Relaxed structures: Si0.25Ge0.6875Sn0.0625/Si on Si(001)

Each layer is strained to the substrate's lattice, and an alloy is one quasirandom cell.

Bulk Si0.25Ge0.6875Sn0.0625, strained in its (001) plane (22 Ge, 8 Si and 2 Sn atoms), relaxed in r2SCAN+rVV10:
32
Lattice="7.682 0 0 0 7.682 0 0 0 11.6224" pbc="T T T"
Si 0.014 3.847 0.732
Si 3.827 3.84 0.727
Si 3.852 7.68 0.752
Ge 7.669 7.678 0.756
Ge 1.914 3.831 2.132
Ge 5.768 3.843 2.126
Ge 1.94 0.009 2.158
Si 5.744 7.68 2.153
Ge 1.843 5.755 3.529
Si 5.838 5.781 3.499
Ge 1.953 1.926 3.639
Ge 5.729 1.899 3.621
Sn 3.857 5.762 5.03
Ge 7.663 5.765 5.011
Ge 0.002 1.918 5.069
Si 3.839 1.922 5.09
Ge 0.018 3.861 6.508
Ge 0.022 7.663 6.513
Ge 3.817 0.089 6.575
Ge 3.82 3.754 6.57
Ge 5.77 3.9 7.933
Ge 5.774 7.623 7.938
Ge 1.914 3.85 8.045
Ge 1.91 7.673 8.05
Ge 5.754 5.758 9.444
Ge 1.939 1.92 9.52
Sn 5.746 1.923 9.507
Si 1.929 5.762 9.467
Ge 0.021 5.741 10.898
Ge 3.82 5.765 10.92
Ge 0.079 1.944 11.009
Si 3.762 1.914 11.038

A superlattice of the two layers (31 Ge, 62 Si and 3 Sn atoms), relaxed in r2SCAN:
96
Lattice="7.682 0 0 0 7.682 0 0 0 33.7296" pbc="T T T"
Si 3.883 0.003 0.736
Ge 7.643 0.04 0.699
Si 3.859 3.836 0.71
Si 7.671 3.806 0.678
Ge 1.933 0.041 2.098
Ge 1.91 3.793 2.071
Ge 5.781 3.834 2.127
Si 5.757 0.006 2.152
Ge 1.832 5.753 3.444
Si 5.854 5.782 3.483
Ge 1.956 1.924 3.622
Ge 5.731 1.898 3.624
Ge 0.001 5.764 4.984
Sn 3.841 5.762 4.977
Ge 0.009 1.918 5.06
Si 3.836 1.922 5.08
Ge 3.816 3.764 6.546
Ge 0.025 3.864 6.494
Ge 0.031 7.659 6.497
Ge 3.812 0.078 6.551
Ge 5.768 3.902 7.914
Ge 5.772 7.619 7.917
Ge 1.917 3.852 8.035
Ge 1.913 7.671 8.04
Ge 5.754 5.758 9.432
Ge 1.941 1.92 9.512
Sn 5.743 1.922 9.496
Si 1.93 5.762 9.457
Ge 0.023 5.741 10.888
Ge 3.819 5.765 10.911
Ge 0.082 1.945 11.007
Si 3.759 1.914 11.038
Si 3.821 3.845 12.346
Si 0.02 3.853 12.352
Si 3.845 7.675 12.371
Ge 7.675 7.673 12.378
Ge 5.766 3.848 13.735
Ge 1.915 3.846 13.768
Ge 1.942 7.677 13.797
Si 5.741 7.676 13.762
Si 5.83 5.782 15.111
Ge 5.727 1.899 15.216
Ge 1.846 5.754 15.206
Ge 1.951 1.927 15.258
Si 3.849 1.924 16.697
Ge 7.669 1.918 16.676
Sn 3.888 5.759 16.701
Ge 7.626 5.767 16.66
Si 7.666 0.002 18.088
Si 7.659 3.841 18.08
Si 3.847 0.12 18.166
Si 3.854 3.722 18.172
Si 1.898 0.019 19.467
Si 5.776 0.029 19.489
Si 1.895 3.823 19.459
Si 5.779 3.813 19.494
Si 1.887 1.923 20.847
Si 1.921 5.76 20.809
Si 5.756 5.763 20.82
Si 5.789 1.92 20.876
Si 0.004 1.921 22.24
Si 3.833 1.921 22.186
Si 0 5.762 22.178
Si 3.836 5.761 22.182
Si 3.837 -0.001 23.547
Si 3.837 3.842 23.548
Si 0.001 3.855 23.564
Si 0.002 7.669 23.563
Si 1.923 3.846 24.916
Si 5.757 3.845 24.914
Si 1.922 7.677 24.915
Si 5.758 7.678 24.913
Si 1.92 1.92 26.27
Si 5.762 1.92 26.272
Si 1.923 5.762 26.276
Si 5.759 5.762 26.277
Si 0.002 1.921 27.635
Si 3.84 1.919 27.631
Si 0.003 5.761 27.634
Si 3.839 5.763 27.63
Si 0.006 3.842 28.998
Si 3.837 3.845 28.983
Si 0.004 7.681 28.995
Si 3.84 7.678 28.991
Si 5.753 3.848 30.337
Si 5.76 7.674 30.346
Si 1.932 3.844 30.361
Si 1.925 7.678 30.359
Si 1.939 1.919 31.714
Si 5.747 1.924 31.68
Si 1.926 5.763 31.731
Si 5.761 5.757 31.714
Si 7.667 1.943 33.011
Si 3.862 1.915 33.087
Si 7.677 5.743 33.079
Si 3.853 5.765 33.095
